Relaxed structures from a DFT study of these cases:
- the reaction O-H* + MoCl5 → O-MoCl4* + HCl at a full inhibitor layer of butylphosphonic acid (bound by BuPO3H2 + OH* → PC4H10O3* + H2O; 3.4 per nm²), less one molecule per cell, on amorphous SiO2 with 4.1 OH per nm²
- MoCl5 adsorbed on a full inhibitor layer of butylphosphonic acid (bound by BuPO3H2 + OH* → PC4H10O3* + H2O; 3.4 per nm²), less one molecule per cell, on amorphous SiO2 with 4.1 OH per nm²
- the reaction O-H* + MoCl5 → O-MoCl4* + HCl at a full inhibitor layer of butylphosphonic acid (bound by BuPO3H2 + OH* → PC4H10O3* + H2O; 3.4 per nm²) on amorphous SiO2 with 4.1 OH per nm²
- the reaction [C4H9O3P]H* + MoCl5 → [C4H9O3P]MoCl4* + HCl at a full inhibitor layer of butylphosphonic acid (bound by BuPO3H2 + OH* → PC4H10O3* + H2O; 3.4 per nm²), less one molecule per cell, on amorphous SiO2 with 4.1 OH per nm²
- the reaction [C4H9O3P]H* + MoCl5 → [C4H9O3P]MoCl4* + HCl at a full inhibitor layer of butylphosphonic acid (bound by BuPO3H2 + OH* → PC4H10O3* + H2O; 3.4 per nm²) on amorphous SiO2 with 4.1 OH per nm²
- MoCl5 adsorbed on a full inhibitor layer of butylphosphonic acid (bound by BuPO3H2 + OH* → PC4H10O3* + H2O; 3.4 per nm²) on amorphous SiO2 with 4.1 OH per nm²

They can include metastable forms and reference structures, such as a clean host or a free molecule. Learned potentials proposed many of the starting structures, and made any amorphous part.

A slab (C20Cl5H57MoO70P5Si29, net moment 1 μB), relaxed in r2SCAN+rVV10 with the first 34 atoms held:
187
Lattice="12.0481 0 0 -0.1842 12.0409 0 0 0 30" pbc="T T F"
H 6.495 8.504 6
H 1.397 2.37 6.221
H 5.891 4.253 6.189
H 11.44 11.547 6.236
O 0.269 11.591 6.618
O 0.771 2.226 6.933
O 8.161 3.645 7.092
H 10.633 4.226 7.212
Si 6.606 3.958 7.436
Si 6.571 8.685 7.449
Si 0.771 0.764 7.654
O 7.192 10.182 7.744
H 2.94 4.14 7.884
Si 9.444 3.98 8.027
O 5.941 2.668 8.148
O 7.549 7.546 8.092
O 5.076 8.57 8.086
O 2.237 0.405 8.21
O 6.488 5.182 8.481
O 9.145 0.083 8.704
O 11.695 0.874 8.784
O 9.067 5.368 8.81
O 3.884 10.753 8.875
O 9.703 2.679 8.951
Si 7.654 6.183 8.968
Si 7.948 10.878 9.001
Si 3.326 0.06 9.346
Si 10.2 1.178 9.301
Si 4.285 9.267 9.312
O 8.806 9.659 9.647
O 2.968 8.441 9.835
O 6.863 11.426 10.101
O 5.329 9.28 10.562
O 2.308 11.819 10.685
Si 2.993 4.302 9.331
O 3.013 5.897 9.468
O 4.475 1.161 9.663
Si 5.35 2.523 9.659
O 4.357 3.741 9.987
O 1.774 3.619 10.153
O 7.309 6.467 10.515
Si 2.856 7.027 10.58
O 6.518 2.672 10.789
O 10.316 1.083 10.901
Si 9.191 9.483 11.217
O 1.414 6.81 11.288
O 10.677 10.018 11.455
O 11.716 3.245 11.565
O 4.133 7.042 11.591
Si 1.28 3.319 11.672
O 9.009 7.973 11.749
Si 7.095 11.484 11.716
O 9.038 3.162 11.789
Si 10.444 2.328 11.944
Si 4.985 8.396 11.924
O 7.894 0.883 12.036
Si 7.591 2.457 11.979
Si 7.681 7.065 11.961
Si 1.999 0.313 12.12
O 8.178 10.372 12.102
O 1.986 1.944 12.205
O 0.303 11.864 12.281
O 6.417 7.937 12.531
O 1.655 4.584 12.647
Si 1.141 6.126 12.735
Si 11.456 10.616 12.733
O 5.875 11.301 12.776
O 4.01 9.258 12.89
O 8.041 5.882 12.988
O 0.358 9.385 13.184
O 11.643 6.191 13.259
O 2.713 11.615 13.251
O 10.735 1.743 13.402
O 7.034 2.817 13.482
H 5.658 4.225 13.737
O 1.889 7.156 13.765
Si 3.34 10.291 13.95
O 10.455 11.193 13.873
O 5.28 5.082 14.004
Si 1.117 8.502 14.302
Si 5.886 11.369 14.421
Si 10.262 0.623 14.473
Si 8.525 5.574 14.496
O 9.271 4.161 14.584
O 8.696 0.94 14.669
Si 7.404 1.882 14.799
Si 11.255 6.545 14.809
H 4.481 7.371 14.757
O 6.167 0.846 14.933
O 2.26 9.49 14.873
O 9.64 6.717 14.95
O 7.073 10.429 14.987
O 4.491 10.778 14.958
O -0.065 7.939 15.273
H 9.646 3.954 15.495
P 5.648 5.47 15.497
O 7.228 5.733 15.482
O 11.86 5.365 15.736
C 4.854 7.062 15.737
H 8.791 8.126 15.724
O 11.093 0.975 15.808
H 5.623 7.779 16.036
O 7.488 2.806 16.121
O 8.021 8.488 16.197
H 0.72 11.001 16.216
P 7.908 10.061 16.295
O 9.193 10.775 16.34
O 5.258 4.463 16.501
H 3.055 6.156 16.536
H 3.107 7.912 16.64
C 3.709 7.006 16.76
O 10.262 3.893 16.987
H 11.304 10.395 16.995
C 0.121 11.045 17.133
P 11.713 0.669 17.22
P 11.465 4.757 17.17
H 5.254 2.92 17.348
H 2.915 10.689 17.402
O 0.764 1.635 17.51
H 5.918 9.696 17.541
H 0.702 2.999 17.605
P 7.27 2.425 17.659
O 0.68 4.066 17.698
C 6.847 10.249 17.717
O 5.723 2.166 17.779
H 10.298 6.705 17.812
H 6.606 11.31 17.819
H 7.461 4.76 17.923
H 9.613 0.887 18.048
O 8.035 1.21 18.029
H -0.005 6.902 17.965
H 2.597 0.178 18.095
C 11.212 6.219 18.178
C 4.176 6.919 18.209
O 10.581 0.74 18.285
H 4.867 6.079 18.32
C 0.98 10.633 18.335
C 2.416 11.14 18.268
H 0.983 9.538 18.394
H 4.738 7.828 18.459
C 7.663 3.909 18.579
H 8.74 3.886 18.755
H 7.887 8.7 18.807
H 2.478 5.811 18.963
C 7.577 9.739 18.968
H 2.289 7.566 19.065
H 8.494 10.323 19.106
C 3.007 6.746 19.168
H 0.509 10.977 19.262
C 3.193 10.826 19.537
H 4.212 11.212 19.481
H 5.807 3.961 19.689
C 11.112 5.971 19.682
H 3.25 9.749 19.719
C 6.88 4.039 19.886
H 10.33 5.234 19.89
H 6.874 6.189 19.924
H 0.001 5.533 20.039
H 9.886 7.697 20.056
H 5.811 9.237 20.091
H 3.338 6.729 20.208
H 11.603 7.996 20.217
C 6.734 9.81 20.233
C 10.817 7.263 20.438
H 6.425 10.846 20.406
H 2.713 11.279 20.409
H 7.137 3.212 20.557
C 7.166 5.363 20.586
Cl 0.47 1.877 20.683
H 8.245 5.463 20.746
Cl 8.711 0.69 21.048
H 7.77 8.232 21.297
C 7.492 9.279 21.442
H 8.415 9.842 21.602
Cl 11.147 11.002 21.583
Mo 10.747 1.19 21.815
H 5.355 5.39 21.777
C 6.436 5.475 21.916
C 10.711 7.06 21.942
Cl 10.006 3.366 22.133
H 9.899 6.373 22.191
H 11.633 6.636 22.347
H 6.636 6.429 22.408
H 6.894 9.345 22.353
H 10.52 8.004 22.455
H 6.747 4.678 22.595
Cl 11.022 1 24.026

A slab (C20Cl5H57MoO70P5Si29, net moment 1 μB), relaxed in r2SCAN+rVV10 with the first 34 atoms held:
187
Lattice="12.0481 0 0 -0.1842 12.0409 0 0 0 30" pbc="T T F"
H 6.495 8.504 6
H 1.397 2.37 6.221
H 5.891 4.253 6.189
H 11.44 11.547 6.236
O 0.269 11.591 6.618
O 0.771 2.226 6.933
O 8.161 3.645 7.092
H 10.633 4.226 7.212
Si 6.606 3.958 7.436
Si 6.571 8.685 7.449
Si 0.771 0.764 7.654
O 7.192 10.182 7.744
H 2.94 4.14 7.884
Si 9.444 3.98 8.027
O 5.941 2.668 8.148
O 7.549 7.546 8.092
O 5.076 8.57 8.086
O 2.237 0.405 8.21
O 6.488 5.182 8.481
O 9.145 0.083 8.704
O 11.695 0.874 8.784
O 9.067 5.368 8.81
O 3.884 10.753 8.875
O 9.703 2.679 8.951
Si 7.654 6.183 8.968
Si 7.948 10.878 9.001
Si 3.326 0.06 9.346
Si 10.2 1.178 9.301
Si 4.285 9.267 9.312
O 8.806 9.659 9.647
O 2.968 8.441 9.835
O 6.863 11.426 10.101
O 5.329 9.28 10.562
O 2.308 11.819 10.685
Si 2.991 4.302 9.33
O 3.009 5.897 9.468
O 4.475 1.162 9.663
Si 5.35 2.524 9.659
O 4.356 3.742 9.987
O 1.773 3.617 10.153
O 7.305 6.47 10.513
Si 2.853 7.027 10.579
O 6.515 2.677 10.792
O 10.315 1.086 10.902
Si 9.184 9.486 11.221
O 1.41 6.81 11.286
O 10.666 10.029 11.47
O 11.717 3.243 11.567
O 4.13 7.041 11.59
Si 1.281 3.318 11.672
O 9.006 7.974 11.75
Si 7.089 11.488 11.715
O 9.036 3.164 11.794
Si 10.442 2.329 11.948
Si 4.984 8.394 11.923
O 7.894 0.885 12.028
Si 7.59 2.457 11.981
Si 7.679 7.063 11.959
Si 1.997 0.314 12.119
O 8.166 10.37 12.104
O 1.991 1.945 12.207
O 0.298 11.874 12.27
O 6.415 7.932 12.532
O 1.654 4.584 12.646
Si 1.135 6.124 12.732
Si 11.456 10.63 12.739
O 5.86 11.316 12.765
O 4.008 9.257 12.887
O 8.045 5.871 12.973
O 0.362 9.399 13.182
O 11.635 6.182 13.255
O 2.701 11.608 13.255
O 10.73 1.752 13.41
O 7.028 2.813 13.485
H 5.657 4.222 13.659
O 1.878 7.155 13.764
O 5.29 5.086 13.919
O 10.477 11.214 13.894
Si 3.333 10.284 13.95
Si 1.109 8.504 14.299
Si 5.876 11.368 14.41
Si 10.25 0.639 14.486
Si 8.514 5.566 14.486
O 8.673 0.925 14.645
O 9.265 4.155 14.595
H 4.392 7.305 14.715
Si 7.393 1.876 14.803
Si 11.239 6.546 14.8
O 6.155 0.841 14.939
O 9.622 6.718 14.936
O 2.26 9.479 14.877
O 7.063 10.413 14.949
O 4.485 10.775 14.954
O -0.082 7.942 15.259
P 5.626 5.442 15.428
H 9.608 3.978 15.523
O 7.205 5.711 15.457
O 11.833 5.371 15.745
C 4.832 7.034 15.678
H 8.747 8.094 15.725
O 11.013 1.046 15.849
H 5.612 7.765 15.905
H 0.712 11.243 15.975
O 7.503 2.779 16.139
O 7.982 8.472 16.195
P 7.9 10.049 16.257
O 9.2 10.734 16.277
O 5.22 4.403 16.393
H 3.055 6.184 16.574
H 3.181 7.935 16.695
H 11.376 10.43 16.71
C 3.754 7.005 16.769
C 0.168 11.097 16.917
O 10.15 4.06 17.068
H 2.878 11.403 17.089
P 11.662 0.656 17.237
P 11.399 4.861 17.207
H 5.22 2.852 17.266
H 5.923 9.734 17.533
O 0.63 1.681 17.614
H 10.48 7 17.634
O 5.69 2.12 17.732
P 7.237 2.42 17.675
H 0.569 3.068 17.681
H 1.354 9.487 17.65
C 6.849 10.302 17.673
H 6.598 11.365 17.717
O 0.575 4.126 17.777
H 7.381 4.774 17.934
H 0.148 6.918 18.02
C 1.126 10.516 17.956
H 9.589 0.807 18.11
O 8.021 1.243 18.117
C 11.243 6.39 18.134
C 2.424 11.303 18.082
H 4.942 5.992 18.247
C 4.301 6.875 18.185
O 10.532 0.515 18.29
H 2.381 0.276 18.413
H 4.937 7.74 18.41
C 7.538 3.923 18.6
H 3.716 9.668 18.686
H 8.596 3.913 18.864
H 7.847 8.815 18.879
C 7.591 9.879 18.947
H 0.628 10.443 18.928
H 2.585 5.862 19.029
H 8.536 10.43 19.001
C 3.419 10.662 19.032
H 4.32 11.271 19.116
C 3.179 6.762 19.207
H 2.507 7.624 19.154
H 5.592 4.041 19.528
C 10.9 6.23 19.611
H 9.923 5.746 19.714
C 6.642 4.026 19.837
H 10.156 8.236 19.872
Cl 3.026 2.501 20.028
H 6.819 6.159 20.022
H 2.999 10.551 20.035
H 11.635 5.573 20.085
H 3.563 6.71 20.227
H 11.866 8.049 20.215
H 5.841 9.583 20.167
C 6.793 10.122 20.22
C 10.889 7.569 20.342
H 6.544 11.186 20.288
H 6.763 3.136 20.465
Cl 11.175 2.839 20.69
C 6.933 5.274 20.661
H 7.979 5.262 20.987
Cl 0.959 0.219 21.051
Mo 1.225 2.492 21.337
H 7.794 8.615 21.413
C 7.566 9.684 21.455
H 8.516 10.219 21.53
H 4.965 5.359 21.566
Cl 1.516 4.756 21.763
C 10.582 7.414 21.824
C 6.014 5.383 21.871
H 9.606 6.946 21.976
H 11.331 6.785 22.311
H 10.57 8.378 22.333
H 6.183 6.308 22.425
H 7.003 9.869 22.37
H 6.173 4.548 22.557
Cl 1.597 2.112 23.514

A slab (C20Cl5H57MoO70P5Si29, net moment 1 μB), relaxed in r2SCAN+rVV10 with the first 34 atoms held:
187
Lattice="12.0481 0 0 -0.1842 12.0409 0 0 0 30" pbc="T T F"
H 6.495 8.504 6
H 1.397 2.37 6.221
H 5.891 4.253 6.189
H 11.44 11.547 6.236
O 0.269 11.591 6.618
O 0.771 2.226 6.933
O 8.161 3.645 7.092
H 10.633 4.226 7.212
Si 6.606 3.958 7.436
Si 6.571 8.685 7.449
Si 0.771 0.764 7.654
O 7.192 10.182 7.744
H 2.94 4.14 7.884
Si 9.444 3.98 8.027
O 5.941 2.668 8.148
O 7.549 7.546 8.092
O 5.076 8.57 8.086
O 2.237 0.405 8.21
O 6.488 5.182 8.481
O 9.145 0.083 8.704
O 11.695 0.874 8.784
O 9.067 5.368 8.81
O 3.884 10.753 8.875
O 9.703 2.679 8.951
Si 7.654 6.183 8.968
Si 7.948 10.878 9.001
Si 3.326 0.06 9.346
Si 10.2 1.178 9.301
Si 4.285 9.267 9.312
O 8.806 9.659 9.647
O 2.968 8.441 9.835
O 6.863 11.426 10.101
O 5.329 9.28 10.562
O 2.308 11.819 10.685
Si 2.996 4.296 9.335
O 3.001 5.891 9.478
O 4.474 1.163 9.663
Si 5.359 2.519 9.663
O 4.364 3.74 9.992
O 1.781 3.61 10.166
O 7.303 6.476 10.51
Si 2.851 7.028 10.583
O 6.534 2.656 10.785
O 10.335 1.081 10.902
Si 9.201 9.483 11.212
O 1.413 6.813 11.305
O 10.694 10.007 11.437
O 11.73 3.238 11.603
O 4.136 7.04 11.587
Si 1.293 3.312 11.687
O 9.025 7.971 11.738
Si 7.105 11.483 11.711
O 9.057 3.144 11.8
Si 7.686 7.08 11.948
Si 4.99 8.395 11.928
O 7.918 0.872 12.04
Si 10.459 2.307 11.971
Si 7.603 2.448 11.986
Si 2.007 0.308 12.124
O 8.185 10.367 12.097
O 2.004 1.94 12.22
O 0.311 11.86 12.283
O 6.435 7.965 12.517
O 1.684 4.587 12.656
Si 11.466 10.605 12.718
Si 1.141 6.124 12.75
O 5.869 11.312 12.756
O 4.017 9.248 12.906
O 8.042 5.894 12.969
O 0.376 9.38 13.176
O 11.649 6.168 13.295
O 2.719 11.603 13.254
O 10.766 1.711 13.427
O 7.05 2.796 13.48
H 4.559 5.069 13.822
O 1.891 7.15 13.782
O 10.444 11.161 13.847
Si 3.343 10.282 13.959
O 5.144 5.79 14.085
Si 1.123 8.504 14.308
Si 5.896 11.355 14.397
Si 10.288 0.583 14.498
O 9.295 4.161 14.509
Si 8.54 5.563 14.46
O 8.739 0.972 14.71
Si 7.423 1.888 14.792
Si 11.248 6.551 14.839
O 2.265 9.487 14.893
O 7.071 10.356 14.905
O 6.219 0.811 14.96
O 9.633 6.714 14.961
O 4.499 10.783 14.958
O -0.07 7.951 15.273
H 9.699 3.878 15.395
O 7.248 5.712 15.454
P 5.671 5.628 15.576
H 5.332 7.966 15.749
O 11.196 0.818 15.819
O 11.865 5.431 15.819
H 8.788 8.145 15.818
O 7.496 2.834 16.103
O 5.155 4.404 16.216
H 3.086 6.934 16.297
O 8.048 8.538 16.317
P 7.89 10.109 16.251
H 11.546 10.312 16.326
O 9.161 10.849 16.25
C 5.238 7.123 16.443
O 10.369 3.604 16.746
O 0.897 3.521 16.868
P 11.651 4.34 16.955
C 3.85 7.049 17.075
H 0.847 2.522 17.232
H 6.001 7.269 17.212
P 11.588 0.414 17.298
H 5.258 3.082 17.27
H 3.575 9.172 17.285
C 11.824 10.701 17.306
H 0.867 10.661 17.389
H 5.904 9.8 17.5
H 6.435 11.487 17.462
P 7.26 2.539 17.643
C 6.776 10.455 17.594
O 0.75 1.211 17.687
H 3.788 6.149 17.695
O 5.707 2.363 17.785
H 7.233 4.864 17.919
H 1.41 8.027 17.882
C 3.553 8.279 17.92
H 9.463 0.944 18.031
O 7.965 1.322 18.11
Cl 3.612 0.089 18.23
H 11.506 8.807 18.226
H 10.093 9.838 18.232
O 10.416 0.698 18.262
H 8.789 4.169 18.362
H 10.831 6.014 18.421
C 11.171 9.837 18.387
C 7.709 4.052 18.472
C 11.641 5.275 18.481
H 0.534 5.831 18.526
C 2.209 8.171 18.615
H 4.346 8.405 18.667
H 7.404 6.815 19.047
C 7.44 10.32 18.965
H 8.323 10.964 18.996
H 7.784 9.29 19.115
H 1.98 9.065 19.195
H 2.193 7.318 19.299
Cl 2.988 3.149 19.376
H 0.208 3.623 19.725
H 10.524 3.862 19.681
C 11.48 4.395 19.721
C 11.48 10.244 19.821
C 7.268 4.054 19.937
H 5.896 6.445 19.897
H 0.503 10.44 19.934
H 6.137 11.739 19.873
H 6.185 3.896 19.987
C 6.974 6.589 20.027
H 5.606 10.078 20.07
C 6.491 10.725 20.081
H 10.971 11.183 20.05
Mo 3.087 0.989 20.177
H 7.731 3.21 20.457
H 11.634 8.251 20.649
C 7.617 5.357 20.653
H 8.705 5.482 20.674
H 7.117 7.471 20.653
H 10.001 8.922 20.696
C 11.061 9.168 20.812
C 11.563 5.214 21.004
H 10.838 6.034 20.955
Cl 1.051 1.257 21.07
H 0.501 5.689 21.061
Cl 2.992 10.957 21.237
Cl 4.809 1.615 21.471
C 7.147 10.688 21.452
H 8.002 11.368 21.489
H 7.297 5.271 21.696
H 7.512 9.686 21.693
H 11.221 9.483 21.844
H 10.337 3.896 22.211
H 6.445 10.984 22.233
C 11.314 4.384 22.254
H 0.02 3.603 22.362
H 11.34 5.001 23.154

A slab (C20H57O70P5Si29), relaxed in r2SCAN+rVV10 with the first 34 atoms held:
181
Lattice="12.0481 0 0 -0.1842 12.0409 0 0 0 30" pbc="T T F"
H 6.495 8.504 6
H 1.397 2.37 6.221
H 5.891 4.253 6.189
H 11.44 11.547 6.236
O 0.269 11.591 6.618
O 0.771 2.226 6.933
O 8.161 3.645 7.092
H 10.633 4.226 7.212
Si 6.606 3.958 7.436
Si 6.571 8.685 7.449
Si 0.771 0.764 7.654
O 7.192 10.182 7.744
H 2.94 4.14 7.884
Si 9.444 3.98 8.027
O 5.941 2.668 8.148
O 7.549 7.546 8.092
O 5.076 8.57 8.086
O 2.237 0.405 8.21
O 6.488 5.182 8.481
O 9.145 0.083 8.704
O 11.695 0.874 8.784
O 9.067 5.368 8.81
O 3.884 10.753 8.875
O 9.703 2.679 8.951
Si 7.654 6.183 8.968
Si 7.948 10.878 9.001
Si 3.326 0.06 9.346
Si 10.2 1.178 9.301
Si 4.285 9.267 9.312
O 8.806 9.659 9.647
O 2.968 8.441 9.835
O 6.863 11.426 10.101
O 5.329 9.28 10.562
O 2.308 11.819 10.685
Si 2.996 4.298 9.335
O 2.998 5.893 9.477
O 4.473 1.163 9.662
Si 5.358 2.52 9.663
O 4.365 3.742 9.991
O 1.782 3.613 10.167
O 7.306 6.475 10.512
Si 2.851 7.029 10.584
O 6.531 2.653 10.787
O 10.334 1.082 10.902
Si 9.206 9.483 11.21
O 1.413 6.813 11.307
O 10.698 10.012 11.432
O 11.729 3.243 11.596
O 4.138 7.037 11.584
Si 1.292 3.315 11.687
O 9.028 7.972 11.737
Si 7.109 11.481 11.711
O 9.054 3.146 11.792
Si 4.99 8.393 11.927
O 7.917 0.871 12.044
Si 10.457 2.313 11.963
Si 7.602 2.447 11.988
Si 7.69 7.08 11.95
Si 2.01 0.31 12.126
O 8.193 10.368 12.096
O 2.004 1.943 12.219
O 0.314 11.865 12.291
O 6.436 7.963 12.517
O 1.679 4.589 12.659
Si 11.465 10.609 12.717
Si 1.138 6.128 12.754
O 5.879 11.295 12.759
O 4.012 9.244 12.899
O 8.05 5.899 12.975
O 0.377 9.384 13.17
O 11.648 6.174 13.304
O 2.729 11.608 13.251
O 10.764 1.719 13.42
O 7.055 2.795 13.484
H 4.568 5.03 13.824
O 1.888 7.156 13.785
O 10.435 11.162 13.843
Si 3.348 10.284 13.956
O 5.158 5.752 14.074
Si 1.122 8.513 14.305
Si 5.909 11.343 14.4
Si 10.294 0.59 14.488
O 9.298 4.161 14.515
Si 8.547 5.564 14.466
O 8.748 0.972 14.724
Si 7.425 1.882 14.793
Si 11.252 6.563 14.849
O 6.223 0.804 14.949
O 2.264 9.495 14.889
O 7.095 10.363 14.924
O 9.636 6.715 14.975
O 4.513 10.765 14.954
O -0.074 7.971 15.272
H 9.726 3.882 15.392
O 7.251 5.712 15.458
P 5.676 5.62 15.571
H 5.348 7.965 15.715
O 11.219 0.809 15.796
O 11.886 5.46 15.836
H 8.772 8.152 15.861
O 7.475 2.822 16.11
O 5.162 4.409 16.235
H 3.078 6.987 16.206
P 7.88 10.116 16.292
O 9.153 10.85 16.33
C 5.227 7.127 16.41
O 8.032 8.542 16.359
H 11.492 10.298 16.458
O 10.418 3.599 16.722
O 0.943 3.57 16.931
P 11.682 4.356 16.965
C 3.823 7.065 17.005
H 0.888 2.511 17.248
H 5.971 7.27 17.199
P 11.628 0.471 17.283
H 5.248 3.056 17.291
H 3.57 9.188 17.275
H 0.89 10.707 17.397
C 11.845 10.759 17.381
H 6.365 11.484 17.449
H 5.865 9.79 17.486
O 0.805 1.262 17.625
H 3.728 6.15 17.598
C 6.721 10.46 17.601
P 7.252 2.52 17.65
O 5.7 2.351 17.819
H 1.383 8.048 17.814
C 3.529 8.275 17.88
H 9.499 0.974 18.011
H 7.19 4.839 17.958
O 7.968 1.305 18.106
O 10.467 0.816 18.244
H 8.798 4.175 18.248
C 7.734 4.035 18.458
C 11.617 5.279 18.499
H 0.478 5.886 18.547
H 10.766 5.97 18.462
H 11.504 8.958 18.476
H 10.156 10.075 18.51
C 2.176 8.161 18.557
H 4.316 8.365 18.638
C 11.244 10.018 18.576
C 7.347 10.348 18.991
H 8.213 11.014 19.04
H 7.434 6.789 19.06
H 2.145 7.29 19.217
H 1.948 9.041 19.158
H 7.712 9.328 19.156
H 0.236 3.575 19.648
H 10.559 3.839 19.714
C 11.523 4.359 19.718
C 11.696 10.512 19.945
H 5.987 11.74 19.881
C 7.438 4.023 19.958
H 6.017 6.392 20.04
H 0.74 10.591 19.975
H 6.372 3.83 20.116
C 7.099 6.555 20.073
H 5.503 10.062 20.07
C 6.368 10.735 20.091
H 11.314 11.523 20.112
H 7.98 3.196 20.427
C 7.821 5.336 20.639
H 8.902 5.484 20.556
H 7.285 7.439 20.685
H 11.628 8.58 20.925
C 11.698 5.119 21.028
H 11.017 5.977 21.048
H 10.121 9.493 21.028
H 0.662 5.539 21.064
C 11.211 9.584 21.051
C 7.02 10.705 21.466
H 7.866 11.395 21.506
H 7.604 5.248 21.707
H 7.399 9.707 21.702
H 11.494 9.943 22.042
H 0.078 3.376 22.243
H 10.43 3.856 22.247
C 11.455 4.238 22.244
H 6.318 10.986 22.253
H 11.611 4.784 23.176

A slab (C20Cl4H56MoO70P5Si29, net moment 1 μB), relaxed in r2SCAN+rVV10 with the first 34 atoms held:
185
Lattice="12.0481 0 0 -0.1842 12.0409 0 0 0 30" pbc="T T F"
H 6.495 8.504 6
H 1.397 2.37 6.221
H 5.891 4.253 6.189
H 11.44 11.547 6.236
O 0.269 11.591 6.618
O 0.771 2.226 6.933
O 8.161 3.645 7.092
H 10.633 4.226 7.212
Si 6.606 3.958 7.436
Si 6.571 8.685 7.449
Si 0.771 0.764 7.654
O 7.192 10.182 7.744
H 2.94 4.14 7.884
Si 9.444 3.98 8.027
O 5.941 2.668 8.148
O 7.549 7.546 8.092
O 5.076 8.57 8.086
O 2.237 0.405 8.21
O 6.488 5.182 8.481
O 9.145 0.083 8.704
O 11.695 0.874 8.784
O 9.067 5.368 8.81
O 3.884 10.753 8.875
O 9.703 2.679 8.951
Si 7.654 6.183 8.968
Si 7.948 10.878 9.001
Si 3.326 0.06 9.346
Si 10.2 1.178 9.301
Si 4.285 9.267 9.312
O 8.806 9.659 9.647
O 2.968 8.441 9.835
O 6.863 11.426 10.101
O 5.329 9.28 10.562
O 2.308 11.819 10.685
Si 2.962 4.296 9.336
O 3.044 5.892 9.452
O 4.485 1.148 9.657
Si 5.341 2.52 9.657
O 4.311 3.705 9.994
O 1.711 3.686 10.181
O 7.349 6.417 10.548
Si 2.882 7.023 10.558
O 6.509 2.686 10.777
O 10.253 1.021 10.902
O 1.418 6.842 11.223
Si 9.209 9.482 11.216
O 10.707 10.002 11.441
O 4.14 7.033 11.591
O 9.032 3.145 11.731
O 11.684 3.108 11.656
Si 1.229 3.327 11.697
Si 7.108 11.487 11.699
O 8.99 7.978 11.771
Si 4.962 8.419 11.925
Si 10.37 2.227 11.996
Si 7.563 2.516 11.994
Si 7.662 7.062 11.992
Si 1.989 0.355 12.109
O 8.252 10.439 12.089
O 7.759 0.913 12.152
O 2.03 1.989 12.192
O 0.267 11.97 12.256
O 6.417 7.99 12.499
Si 1.037 6.205 12.649
O 1.484 4.644 12.657
Si 11.421 10.712 12.707
O 5.863 11.083 12.656
O 3.87 9.295 12.758
O 11.524 6.498 13.034
O 7.917 5.93 13.161
O 0.4 9.528 13.17
O 2.666 11.647 13.271
O 10.436 1.67 13.479
O 7.117 3.056 13.469
O 1.827 7.174 13.735
O 10.381 11.239 13.821
Si 3.308 10.295 13.897
H 3.68 6.967 14.339
Si 1.102 8.575 14.252
Si 5.822 11.404 14.252
O 6.022 0.936 14.372
O 4.587 7.292 14.481
Si 11.085 6.797 14.584
Si 10.044 0.56 14.671
Si 7.138 2.04 14.748
O 9.52 7.113 14.72
Si 8.198 6.164 14.752
O 2.28 9.48 14.878
O 4.523 10.707 14.866
O 8.56 1.317 15.006
O 7.118 10.723 14.981
O -0.101 8.039 15.208
O 11.554 5.427 15.305
O 6.84 6.815 15.347
O 11.277 1.045 15.71
P 5.322 6.762 15.779
O 3.997 2.881 15.914
H 4.11 3.857 15.855
O 8.636 5.042 15.908
O 1.045 3.606 16.027
O 9.348 11.356 15.978
O 6.508 2.757 16.077
O 4.796 5.452 16.209
P 8.051 10.626 16.219
O 8.234 9.089 16.314
H 5.348 9.01 16.439
P 0.145 4.682 16.529
H 11.625 10.412 16.455
H 1.154 2.466 16.662
H 1.241 10.952 16.722
P 5.137 2.255 16.801
O 5.046 0.791 16.922
H 8.924 8.657 16.866
P 11.959 0.651 17.042
H 1.981 6.052 16.96
C 5.218 8.072 16.986
H 3.078 8.271 17.052
C 0.226 10.98 17.127
O 1.151 1.514 17.209
O 10.96 4.137 17.297
C 1.051 5.868 17.508
H 0.487 6.8 17.53
H 7.333 0.256 17.575
Mo 9.15 4.887 17.742
Cl 10.003 7.164 17.73
H 6.068 7.954 17.66
H 6.226 10.829 17.697
C 7.249 11.215 17.68
C 3.899 8.08 17.75
H 10.319 1.591 18.143
Cl 8.566 2.675 18.133
O 10.941 0.832 18.218
H 3.73 7.089 18.186
H 4.946 4.13 18.254
C 5.072 3.056 18.399
H 4.146 10.11 18.439
Cl 7.131 5.687 18.506
H 0.566 9.351 18.465
C 0.187 10.378 18.539
H 2.974 2.642 18.735
H 6.03 2.904 18.902
C 1.331 5.373 18.941
C 3.879 9.131 18.857
H 11.195 10.292 18.867
H 9.047 11.185 18.886
H 2.326 4.921 18.985
C 8.007 10.854 18.96
H 8.023 9.765 19.091
C 3.933 2.461 19.231
H 0.621 4.588 19.222
H 2.853 9.231 19.216
H 2.017 11.274 19.244
H 4.043 1.373 19.274
C 0.986 11.144 19.59
H 0.763 0.11 19.704
H 1.931 7.296 19.692
H 5.831 8.722 19.753
Cl 9.928 4.959 19.941
H 0.219 6.952 19.861
C 1.216 6.509 19.953
C 4.777 8.778 20.035
H 7.585 0.555 20.054
H 6.298 11.244 20.201
C 7.359 11.509 20.176
H 4.5 7.805 20.451
C 3.9 3.029 20.643
H 3.866 4.124 20.596
H 4.69 9.517 20.834
H 1.384 9.432 20.874
C 0.958 10.437 20.938
H 1.772 2.769 20.956
H 4.838 2.781 21.153
H -0.068 10.331 21.299
C 2.715 2.505 21.441
C 1.443 6.054 21.386
H 2.752 1.414 21.514
H 2.442 5.635 21.518
C 8.035 11.101 21.475
H 9.091 11.381 21.47
H 7.979 10.02 21.624
H 0.72 5.284 21.667
H 1.52 10.99 21.692
H 1.334 6.885 22.086
H 7.568 11.582 22.335
H 2.695 2.909 22.455
